Relaxed surfaces of Sc2AuZn16 (R3m)

Miller indices refer to the conventional cell with roughly a = 8.7 Å, c = 12.8 Å. A slab's termination, or an adsorbate's site, needn't be the most stable one. Unless it was free, the lattice is the bulk crystal's, which may come from another functional.

A (0001) slab (3 Au, 6 Sc and 48 Zn atoms), relaxed in r2SCAN with the first 19 atoms held:
57
Lattice="8.7671 0 0 -4.3836 7.5926 0 0 0 26.497" pbc="T T F"
Sc 0 0 11.747
Zn 3.054 0.237 11.777
Zn 5.713 0.237 11.777
Zn 1.732 2.526 11.777
Zn 7.035 2.526 11.777
Zn 3.062 4.829 11.777
Zn 5.705 4.829 11.777
Sc 0 5.062 11.79
Zn 4.384 2.531 13.122
Zn 0 2.622 13.744
Zn -2.113 6.282 13.744
Zn 2.113 6.282 13.744
Zn 2.219 1.281 13.93
Zn 6.548 1.281 13.93
Zn 4.384 5.03 13.93
Zn -2.118 3.839 14.113
Zn 2.118 3.839 14.113
Zn 0 7.507 14.113
Au 0 0 14.75
Zn -1.299 2.724 7.365
Zn 1.299 2.724 7.365
Zn -2.674 5.105 7.365
Zn 2.674 5.105 7.365
Zn -1.375 7.356 7.365
Zn 1.375 7.356 7.365
Sc 4.384 2.531 7.668
Sc 0 0 7.83
Zn 0 5.062 8.538
Zn 2.14 1.235 9.432
Zn 6.627 1.235 9.432
Zn 4.384 5.122 9.432
Zn -2.123 3.836 9.596
Zn 2.123 3.836 9.596
Zn 0 7.513 9.596
Zn 0 2.452 9.84
Zn -2.26 6.366 9.84
Zn 2.26 6.366 9.84
Au 4.384 2.531 10.487
Sc 0 5.062 15.868
Zn -1.294 2.318 16.073
Zn 1.294 2.318 16.073
Zn -3.023 5.313 16.073
Zn 3.023 5.313 16.073
Zn -1.729 7.554 16.073
Zn 1.729 7.554 16.073
Sc 4.384 2.531 16.181
Zn 4.384 0.042 18.1
Zn 2.228 3.775 18.1
Zn 6.539 3.775 18.1
Zn 2.24 1.293 18.271
Zn 6.527 1.293 18.271
Zn 4.384 5.006 18.271
Zn 0 2.505 18.419
Zn -2.215 6.34 18.419
Zn 2.215 6.34 18.419
Zn 0 0 18.677
Au 0 5.062 18.707

A (0001) slab (3 Au, 6 Sc and 48 Zn atoms), relaxed in r2SCAN with the first 19 atoms held:
57
Lattice="8.7671 0 0 -4.3836 7.5926 0 0 0 26.4584" pbc="T T F"
Zn 0 5.062 11.747
Zn 2.113 1.22 12.368
Zn 6.654 1.22 12.368
Zn 4.384 5.153 12.368
Zn -2.165 3.812 12.555
Zn 2.165 3.812 12.555
Zn 0 7.561 12.555
Zn 0 2.445 12.738
Zn -2.266 6.37 12.738
Zn 2.266 6.37 12.738
Au 4.384 2.531 13.375
Sc 0 0 14.668
Zn 3.054 0.237 14.699
Zn 5.713 0.237 14.699
Zn 1.732 2.526 14.699
Zn 7.035 2.526 14.699
Zn 3.062 4.829 14.699
Zn 5.705 4.829 14.699
Sc 0 5.062 14.712
Zn 0 0 7.695
Zn 0 2.511 8.046
Zn -2.209 6.337 8.046
Zn 2.209 6.337 8.046
Zn 4.384 0.117 8.193
Zn 2.293 3.738 8.193
Zn 6.474 3.738 8.193
Zn 2.164 1.249 8.368
Zn 6.604 1.249 8.368
Zn 4.384 5.094 8.368
Au 0 5.062 8.954
Sc 4.384 2.531 10.3
Zn -1.298 2.738 10.386
Zn 1.298 2.738 10.386
Zn -2.661 5.099 10.386
Zn 2.661 5.099 10.386
Zn -1.363 7.348 10.386
Zn 1.363 7.348 10.386
Sc 0 0 10.768
Zn 4.384 2.531 15.993
Zn 0 2.616 16.67
Zn -2.118 6.285 16.67
Zn 2.118 6.285 16.67
Zn 2.199 1.269 16.9
Zn 6.568 1.269 16.9
Zn 4.384 5.054 16.9
Zn -2.139 3.827 17.018
Zn 2.139 3.827 17.018
Zn 0 7.531 17.018
Au 0 0 17.727
Sc 0 5.062 18.684
Sc 4.384 2.531 18.796
Zn -1.3 2.341 19.121
Zn 1.3 2.341 19.121
Zn -3.006 5.296 19.121
Zn 3.006 5.296 19.121
Zn -1.706 7.548 19.121
Zn 1.706 7.548 19.121

A (10-11) slab (4 Au, 8 Sc and 64 Zn atoms), relaxed in r2SCAN with the first 28 atoms held:
76
Lattice="6.6394 0 0 1.7022 13.1693 0 0 0 27.984" pbc="T T F"
Zn 1.407 1.237 11.847
Zn 2.258 7.822 11.847
Au 5.532 4.863 12.244
Au 6.383 11.448 12.244
Zn 3.789 1.024 12.912
Zn 5.978 2.301 12.931
Zn 1.502 3.626 12.912
Zn 3.048 5.634 12.931
Zn 4.64 7.609 12.912
Zn 6.829 8.885 12.931
Zn 2.353 10.211 12.912
Zn 3.899 12.219 12.931
Zn 7.259 6.381 13.598
Zn 8.11 12.966 13.598
Zn 3.881 3.412 13.992
Zn 4.733 9.997 13.992
Zn 6.385 3.853 14.896
Zn 4.64 5.839 14.896
Zn 7.236 10.438 14.896
Zn 5.491 12.423 14.896
Sc 1.687 1.483 15.103
Sc 2.538 8.068 15.103
Zn 5.055 1.624 15.228
Zn 2.258 4.805 15.228
Zn 5.906 8.208 15.228
Zn 3.109 11.39 15.228
Zn 6.829 6.003 16.162
Zn 7.68 12.588 16.162
Zn 2.992 2.649 7.945
Zn 4.287 0.679 8.376
Zn 5.506 2.918 8.448
Zn 1.207 4.182 8.385
Zn 3.554 5.148 8.424
Zn 6.414 9.508 8.415
Zn 4.517 11.629 8.449
Zn 4.871 7.568 8.542
Zn 2.357 10.389 8.527
Sc 0.896 0.752 8.792
Sc 1.643 7.323 8.813
Zn 5.908 5.288 9.427
Zn 6.895 11.799 9.412
Zn 6.947 3.066 10.582
Zn 3.904 6.46 10.607
Zn 7.769 9.657 10.627
Zn 4.809 13.09 10.593
Sc 4.465 9.743 10.767
Zn 5.528 0.795 10.88
Sc 3.596 3.176 10.877
Zn 1.476 5.365 10.896
Zn 6.359 7.371 10.929
Zn 2.364 11.956 10.905
Sc 5.287 10.485 17.132
Zn 3.851 0.606 17.186
Zn 1.158 3.759 17.166
Sc 4.453 3.912 17.301
Zn 2.48 6.218 17.332
Zn 4.727 7.408 17.26
Zn 2.097 10.303 17.27
Zn 6.452 1.624 17.354
Zn 7.33 8.191 17.401
Zn 3.236 12.774 17.423
Zn 2.401 2.123 18.732
Au 6.393 5.595 18.799
Au 7.133 12.116 18.864
Zn 3.434 8.815 19.18
Zn 4.8 1.578 19.41
Zn 2.184 4.568 19.406
Zn 6.674 3.153 19.494
Zn 3.998 6.22 19.492
Zn 5.8 8.028 19.639
Zn 7.669 9.636 19.624
Zn 2.933 11.282 19.627
Zn 4.753 12.943 19.632
Zn 0.583 0.635 19.853
Zn 1.62 7.127 19.888
Zn 5.315 10.494 20.067

A (11-20) slab (3 Au, 6 Sc and 48 Zn atoms), relaxed in r2SCAN with the first 19 atoms held:
57
Lattice="6.6394 0 0 1.7022 9.8269 0 0 0 26.729" pbc="T T F"
Au 3.83 0.601 11.834
Zn 1.346 1.634 11.834
Zn 5.557 2.635 11.834
Sc 7.476 4.896 11.834
Zn 4.204 5.084 11.834
Zn 6.88 7.964 11.834
Sc 3.588 8.138 11.834
Zn 6.439 0.123 13.155
Zn 2.938 3.095 13.163
Zn 5.534 6.527 13.566
Zn 3.03 5.596 13.947
Zn 5.127 4.06 13.998
Zn 1.407 7.458 13.951
Zn 2.179 0.682 14.104
Zn 0.556 2.544 14.099
Zn 5.978 8.974 14.053
Zn 4.683 1.613 14.485
Zn 7.29 5.036 14.895
Zn 3.789 8.008 14.887
Zn 3.688 0.198 7.312
Zn 5.731 3.037 7.314
Zn 2.185 6.597 7.26
Zn 6.418 7.576 7.409
Au 4.607 5.494 7.531
Sc 2.813 3.218 7.714
Sc 8.26 9.815 7.727
Zn 7.196 5.059 8.406
Zn 3.888 7.995 8.448
Zn 4.69 1.615 9.32
Zn 2.182 0.652 9.392
Zn 0.566 2.553 9.411
Zn 5.194 4.071 9.74
Zn 2.939 5.556 9.701
Zn 1.463 7.498 9.687
Zn 5.946 8.95 9.661
Zn 5.556 6.529 10.08
Zn 6.448 0.13 10.572
Zn 2.935 3.091 10.557
Sc 2.718 3.228 16.073
Au 4.691 5.517 16.143
Sc 1.707 9.824 16.052
Zn 6.404 7.575 16.179
Zn 3.363 0.151 16.256
Zn 6.027 3.079 16.261
Zn 2.204 6.556 16.288
Zn 7.43 4.908 17.845
Zn 3.628 8.183 17.885
Zn 4.683 1.631 18.01
Zn 2.29 0.834 18.411
Zn 0.434 2.44 18.448
Zn 5.074 4.087 18.528
Zn 6.004 9 18.5
Zn 3.157 5.701 18.568
Zn 5.536 6.549 18.613
Zn 7.906 7.394 18.557
Zn 6.605 0.027 18.92
Zn 2.764 3.241 18.935

A (01-12) slab (3 Au, 6 Sc and 48 Zn atoms), relaxed in r2SCAN with the first 22 atoms held:
57
Lattice="6.6394 0 0 0 8.7671 0 0 0 29.6196" pbc="T T F"
Zn 1.105 2.651 12.343
Zn 1.105 6.116 12.343
Zn 4.443 0 12.363
Zn 5.232 2.266 13.274
Zn 5.232 6.501 13.274
Zn 0.232 0 13.365
Zn 2.851 1.33 13.824
Zn 6.399 4.384 13.78
Zn 2.851 7.437 13.824
Sc 3.051 4.384 13.954
Zn 0.661 2.165 14.79
Zn 0.661 6.603 14.79
Sc 4.952 0 15.625
Zn 1.585 0 15.814
Zn 5.138 3.062 15.766
Zn 5.138 5.705 15.766
Au 1.107 4.384 16.244
Zn 2.758 2.113 16.325
Zn 2.758 6.654 16.325
Zn 0.254 1.732 17.256
Zn 3.591 4.384 17.277
Zn 0.254 7.035 17.256
Zn 5.456 4.384 7.815
Zn 5.9 2.099 8.418
Zn 5.9 6.668 8.418
Zn 1.199 4.384 8.516
Zn 3.626 3.068 8.827
Zn 3.626 5.699 8.827
Zn 0.396 0 8.864
Sc 3.935 0 9.259
Zn 1.534 2.104 9.661
Zn 1.534 6.663 9.661
Zn 6.038 1.345 10.927
Zn 2.379 4.384 10.892
Zn 6.038 7.422 10.927
Sc 5.737 4.384 10.971
Au 1.942 0 11.34
Zn 3.6 2.265 11.363
Zn 3.6 6.503 11.363
Zn 4.363 2.139 18.249
Zn 4.363 6.628 18.249
Zn 6.044 4.384 18.313
Zn 5.463 0 18.683
Zn 1.96 3.057 18.68
Zn 1.96 5.711 18.68
Sc 2.262 0 18.875
Zn 6.466 2.237 19.729
Zn 6.466 6.531 19.729
Sc 3.962 4.384 20.373
Zn 1.116 4.384 20.847
Zn 4.339 1.292 20.893
Zn 4.339 7.475 20.893
Au 0.259 0 21.045
Zn 1.994 2.019 21.18
Zn 1.994 6.748 21.18
Zn 5.844 3.09 22.01
Zn 5.844 5.677 22.01

A (01-11) slab (5 Au, 10 Sc and 80 Zn atoms), relaxed in r2SCAN with the first 28 atoms held:
95
Lattice="8.7671 0 0 -4.3836 14.9599 0 0 0 25.664" pbc="T T F"
Zn 0 8.532 11.235
Zn 4.384 9.114 11.472
Zn 0 4.225 11.672
Zn 0 14.329 11.811
Au 4.384 14.922 12.061
Zn -1.33 6.209 12.529
Zn 1.33 6.209 12.529
Zn 2.651 1.1 12.737
Zn 6.116 1.1 12.737
Sc 4.384 6.062 12.717
Zn -2.165 8.594 12.722
Zn 2.165 8.594 12.722
Sc 0 11.087 12.74
Zn -2.113 13.389 12.68
Zn 2.113 13.389 12.68
Zn 2.266 3.779 12.791
Zn 6.501 3.779 12.791
Zn -3.062 10.957 12.933
Zn 3.062 10.957 12.933
Zn 0 2.261 13.415
Zn 4.384 2.843 13.653
Zn 4.384 12.914 13.853
Zn 0 8.058 13.992
Au 4.384 8.65 14.242
Zn -3.054 14.898 14.709
Zn 3.054 14.898 14.709
Zn 2.113 7.118 14.861
Zn 6.654 7.118 14.861
Zn 4.383 11.844 7.743
Au 0 12.592 7.967
Zn -2.179 10.929 8.142
Zn 2.178 10.928 8.139
Zn 3.011 3.724 8.212
Zn 5.759 3.723 8.212
Zn 2.112 6.074 8.189
Zn 6.657 6.073 8.188
Zn -2.459 13.558 8.261
Zn 2.459 13.559 8.26
Zn 2.204 1.437 8.393
Zn 6.563 1.437 8.392
Sc 0 3.579 8.581
Zn -1.374 8.478 8.577
Zn 1.375 8.479 8.576
Sc 4.384 8.856 8.63
Zn 4.384 0.063 8.833
Zn 0 0.326 8.904
Zn 4.384 5.624 9.326
Zn 0 10.434 9.512
Au 0.001 6.294 9.72
Zn -1.346 12.416 10.448
Zn 1.348 12.415 10.447
Zn 2.282 4.736 10.515
Zn 6.484 4.736 10.516
Zn 2.726 7.312 10.513
Zn 6.04 7.312 10.513
Zn -2.177 14.84 10.46
Zn 2.178 14.84 10.459
Zn -2.297 10.075 10.579
Zn 2.297 10.073 10.577
Sc 4.382 12.398 10.641
Sc 4.384 2.445 10.654
Zn 1.314 2.236 10.786
Zn 7.45 2.238 10.785
Sc 0.002 4.799 14.771
Sc -0.001 14.707 14.75
Zn 2.084 2.355 14.989
Zn 6.684 2.356 14.989
Zn 3.06 4.748 15.023
Zn 5.708 4.747 15.022
Zn -1.684 9.849 14.961
Zn 1.684 9.849 14.96
Zn -2.056 12.43 14.962
Zn 2.057 12.428 14.962
Zn 4.382 10.888 15.683
Zn 4.384 6.714 16.028
Zn -0.001 11.498 16.202
Au 4.384 2.379 16.426
Zn 0 2.134 16.681
Sc 0.001 8.319 16.837
Zn 3.005 8.672 16.912
Zn 5.761 8.673 16.908
Sc 4.382 13.505 16.874
Zn 2.048 0.785 17.106
Zn 6.719 0.785 17.107
Zn 2.03 3.652 17.224
Zn 6.735 3.651 17.226
Zn 2.168 6.23 17.3
Zn 6.6 6.23 17.298
Zn -2.368 11.066 17.259
Zn 2.362 11.062 17.26
Zn -1.476 13.356 17.342
Zn 1.474 13.354 17.343
Zn 4.383 4.718 17.587
Zn 0 5.201 17.698
Zn 4.384 0.296 17.819

A (01-15) slab (5 Au, 10 Sc and 80 Zn atoms), relaxed in r2SCAN with the first 38 atoms held:
95
Lattice="8.7671 0 0 4.3836 13.3638 0 0 0 26.739" pbc="T T F"
Zn 6.654 7.95 11.348
Zn 10.88 7.95 11.348
Zn 8.767 9.229 11.304
Zn 3.054 1.594 11.43
Zn 5.713 1.594 11.43
Sc 8.767 1.36 11.477
Zn 4.384 6.825 11.927
Au 4.384 9.515 11.88
Zn 4.384 4.199 11.966
Sc 8.767 12.341 12.332
Zn 5.705 12.117 12.394
Zn 11.829 12.117 12.394
Zn 8.767 4.485 12.525
Zn 2.118 5.756 12.484
Zn 6.649 5.756 12.484
Zn 2.219 3.275 13.133
Zn 6.548 3.275 13.133
Zn 7.035 9.936 13.135
Zn 10.499 9.936 13.135
Zn 4.384 2.04 13.745
Zn 2.271 0.761 13.79
Zn 6.497 0.761 13.79
Sc 8.767 7.534 13.918
Zn 3.054 7.769 13.871
Zn 5.713 7.769 13.871
Au 8.767 2.326 14.321
Zn 4.384 10.373 14.407
Zn 4.384 13 14.368
Zn 7.445 4.928 14.836
Zn 10.089 4.928 14.836
Sc 4.384 5.152 14.773
Zn 6.649 11.93 14.925
Zn 10.885 11.93 14.925
Zn 8.767 10.659 14.966
Zn 2.651 2.747 15.576
Zn 6.116 2.747 15.576
Zn 6.548 9.449 15.574
Zn 10.986 9.449 15.574
Zn 4.385 5.484 7.699
Zn 7.299 12.702 7.693
Zn 10.238 12.706 7.692
Zn 2.256 6.836 7.79
Zn 6.512 6.837 7.789
Zn 5.755 10.77 8.028
Zn 11.779 10.773 8.029
Sc 4.385 13.347 7.961
Zn 2.111 4.305 8.11
Zn 6.656 4.305 8.108
Zn 8.767 3.045 8.672
Zn 2.143 1.779 8.79
Zn 6.625 1.778 8.787
Zn 7.461 8.841 8.783
Zn 10.074 8.842 8.779
Sc 4.383 8.47 9.192
Zn 8.767 11.193 9.28
Zn 4.384 0.57 9.427
Au 4.385 3.304 9.381
Zn 3.062 5.832 10.033
Zn 5.707 5.832 10.034
Sc 8.767 6.213 10.005
Zn 4.384 11.634 10.177
Zn 6.481 12.986 10.159
Zn 11.052 12.985 10.16
Zn 1.676 3.736 10.637
Zn 7.092 3.735 10.637
Zn 6.632 10.463 10.597
Zn 10.903 10.461 10.597
Zn 4.384 8.224 16.073
Sc 4.383 0.307 16.205
Zn 2.281 6.905 16.155
Zn 6.486 6.904 16.154
Zn 1.347 0.658 16.252
Zn 7.419 0.657 16.252
Au 8.767 8.499 16.623
Zn 8.767 5.825 16.882
Sc 4.383 11.481 17.078
Zn 2.257 4.737 17.442
Zn 6.51 4.738 17.444
Zn 7.375 11.004 17.389
Zn 10.156 10.999 17.39
Zn 4.383 3.49 17.621
Zn 8.767 3.461 17.89
Zn 2.2 2.252 18.16
Zn 6.567 2.253 18.16
Sc 4.38 6.543 18.319
Zn 3.057 9.145 18.275
Zn 5.712 9.145 18.276
Zn 8.767 0.904 18.497
Zn 7.291 7.228 18.618
Zn 10.238 7.236 18.619
Zn 6.526 13.027 18.642
Zn 11.007 13.025 18.639
Au 4.384 1.067 18.904
Zn 8.747 9.387 19.199
Zn 8.766 11.885 19.365

A (0001) slab (2 Au, 4 Sc and 32 Zn atoms), relaxed in RPBE with the first 18 atoms held:
38
Lattice="8.9943 0 0 -4.4971 7.7893 0 0 0 22.3715" pbc="T T F"
Zn 2.165 1.25 9.474
Zn 6.829 1.25 9.474
Zn 4.497 5.289 9.474
Zn -2.222 3.91 9.68
Zn 2.222 3.91 9.68
Zn 0 7.758 9.68
Zn 0 2.495 9.88
Zn -2.336 6.542 9.88
Zn 2.336 6.542 9.88
Au 4.497 2.596 10.499
Sc 0 0 11.872
Zn 3.129 0.237 11.885
Zn 5.865 0.237 11.885
Zn 1.77 2.592 11.885
Zn 7.224 2.592 11.885
Zn 3.138 4.961 11.885
Zn 5.857 4.961 11.885
Sc 0 5.193 11.884
Zn -1.359 2.761 7.315
Zn 1.359 2.761 7.315
Zn -2.785 5.232 7.315
Zn 2.785 5.232 7.315
Zn -1.426 7.585 7.315
Zn 1.426 7.585 7.315
Sc 4.497 2.596 7.74
Sc 0 0 7.911
Zn 0 5.193 8.536
Zn 0 2.638 13.963
Zn -2.213 6.47 13.963
Zn 2.213 6.47 13.963
Zn -2.182 3.933 14.193
Zn 2.182 3.933 14.193
Zn 0 7.713 14.193
Zn 2.268 1.309 14.384
Zn 6.726 1.309 14.384
Zn 4.497 5.171 14.384
Zn 4.497 2.596 14.549
Au 0 0 14.652

A (0001) slab (2 Au, 4 Sc and 32 Zn atoms), relaxed in RPBE with the first 19 atoms held:
38
Lattice="8.9943 0 0 -4.4971 7.7893 0 0 0 22.3715" pbc="T T F"
Zn -1.359 2.761 6.065
Zn 1.359 2.761 6.065
Zn -2.785 5.232 6.065
Zn 2.785 5.232 6.065
Zn -1.426 7.585 6.065
Zn 1.426 7.585 6.065
Sc 4.497 2.596 6.49
Sc 0 0 6.661
Zn 0 5.193 7.286
Zn 2.165 1.25 8.224
Zn 6.829 1.25 8.224
Zn 4.497 5.289 8.224
Zn -2.222 3.91 8.43
Zn 2.222 3.91 8.43
Zn 0 7.758 8.43
Zn 0 2.495 8.63
Zn -2.336 6.542 8.63
Zn 2.336 6.542 8.63
Au 4.497 2.596 9.249
Sc 0 0 10.421
Zn 3.104 0.24 10.665
Zn 5.89 0.24 10.665
Zn 1.76 2.568 10.665
Zn 7.234 2.568 10.665
Zn 3.153 4.981 10.665
Zn 5.841 4.981 10.665
Sc 0 5.193 10.971
Zn 0 2.626 12.765
Zn -2.223 6.476 12.765
Zn 2.223 6.476 12.765
Zn -2.176 3.936 12.955
Zn 2.176 3.936 12.955
Zn 0 7.706 12.955
Zn 2.268 1.31 13.207
Zn 6.726 1.31 13.207
Zn 4.497 5.17 13.207
Au 0 0 13.319
Zn 4.497 2.596 13.294

A (0001) slab (2 Au, 4 Sc and 32 Zn atoms), relaxed in RPBE with the first 19 atoms held:
38
Lattice="8.9943 0 0 -4.4971 7.7893 0 0 0 22.3715" pbc="T T F"
Au 0 0 6.469
Zn 4.497 2.596 6.572
Zn 2.268 1.309 6.737
Zn 6.726 1.309 6.737
Zn 4.497 5.171 6.737
Zn -2.182 3.933 6.929
Zn 2.182 3.933 6.929
Zn 0 7.713 6.929
Zn 0 2.638 7.159
Zn -2.213 6.47 7.159
Zn 2.213 6.47 7.159
Sc 0 0 9.249
Zn 3.129 0.237 9.237
Zn 5.865 0.237 9.237
Zn 1.77 2.592 9.237
Zn 7.224 2.592 9.237
Zn 3.138 4.961 9.237
Zn 5.857 4.961 9.237
Sc 0 5.193 9.237
Au 4.497 2.596 10.272
Zn 0 2.502 11.2
Zn -2.33 6.538 11.2
Zn 2.33 6.538 11.2
Zn -2.165 3.943 11.545
Zn 2.165 3.943 11.545
Zn 0 7.693 11.545
Zn 2.207 1.274 11.612
Zn 6.787 1.274 11.612
Zn 4.497 5.241 11.612
Zn 0 5.193 12.726
Sc 0 0 13.168
Sc 4.497 2.596 13.185
Zn -1.356 2.688 13.812
Zn 1.356 2.688 13.812
Zn -2.847 5.271 13.812
Zn 2.847 5.271 13.812
Zn -1.491 7.62 13.812
Zn 1.491 7.62 13.812

A (0001) slab with C added as an adsorbate (2 Au, 1 C, 4 Sc and 32 Zn atoms), relaxed in RPBE with the first 19 atoms held:
39
Lattice="8.9943 0 0 -4.4971 7.7893 0 0 0 22.3715" pbc="T T F"
Au 0 0 6.469
Zn 4.497 2.596 6.572
Zn 2.268 1.309 6.737
Zn 6.726 1.309 6.737
Zn 4.497 5.171 6.737
Zn -2.182 3.933 6.929
Zn 2.182 3.933 6.929
Zn 0 7.713 6.929
Zn 0 2.638 7.159
Zn -2.213 6.47 7.159
Zn 2.213 6.47 7.159
Sc 0 0 9.249
Zn 3.129 0.237 9.237
Zn 5.865 0.237 9.237
Zn 1.77 2.592 9.237
Zn 7.224 2.592 9.237
Zn 3.138 4.961 9.237
Zn 5.857 4.961 9.237
Sc 0 5.193 9.237
Au 4.445 2.566 10.347
Zn -0.058 2.56 11.224
Zn -2.309 6.46 11.224
Zn 2.423 6.592 11.17
Zn 2.166 1.251 11.502
Zn 6.72 3.88 11.541
Zn 2.061 4.069 11.541
Zn 0.057 7.54 11.541
Zn 6.756 1.275 11.674
Zn 4.482 5.214 11.674
Zn -0.124 5.121 12.96
Sc 4.161 2.402 13.323
Sc 0.28 0.162 13.362
C 2.243 1.295 13.628
Zn 7.436 2.665 13.897
Zn 1.146 2.996 13.884
Zn 6.026 5.107 13.897
Zn 2.951 5.373 13.872
Zn -1.329 7.284 13.884
Zn 1.631 7.659 13.872

A (0001) slab (2 Au, 4 Sc and 32 Zn atoms), relaxed in RPBE with the first 19 atoms held:
38
Lattice="8.9943 0 0 -4.4971 7.7893 0 0 0 22.3715" pbc="T T F"
Au 0 0 6.469
Zn 4.497 2.596 6.572
Zn 2.268 1.309 6.737
Zn 6.726 1.309 6.737
Zn 4.497 5.171 6.737
Zn -2.182 3.933 6.929
Zn 2.182 3.933 6.929
Zn 0 7.713 6.929
Zn 0 2.638 7.159
Zn -2.213 6.47 7.159
Zn 2.213 6.47 7.159
Sc 0 0 9.249
Zn 3.129 0.237 9.237
Zn 5.865 0.237 9.237
Zn 1.77 2.592 9.237
Zn 7.224 2.592 9.237
Zn 3.138 4.961 9.237
Zn 5.857 4.961 9.237
Sc 0 5.193 9.237
Au 4.494 2.594 10.262
Zn -0.001 2.514 11.224
Zn -2.321 6.532 11.224
Zn 2.314 6.529 11.235
Zn 6.789 1.271 11.64
Zn -2.193 3.927 11.572
Zn 2.189 3.927 11.564
Zn 4.495 5.244 11.64
Zn -0.002 7.722 11.564
Zn 2.201 1.271 11.663
Zn -0.006 5.189 12.589
Sc 4.49 2.592 13.248
Sc 4.494 7.788 13.235
Zn -1.37 2.692 13.869
Zn 1.348 2.721 13.868
Zn -2.851 5.257 13.869
Zn 2.836 5.256 13.871
Zn -1.467 7.596 13.868
Zn 1.472 7.617 13.871
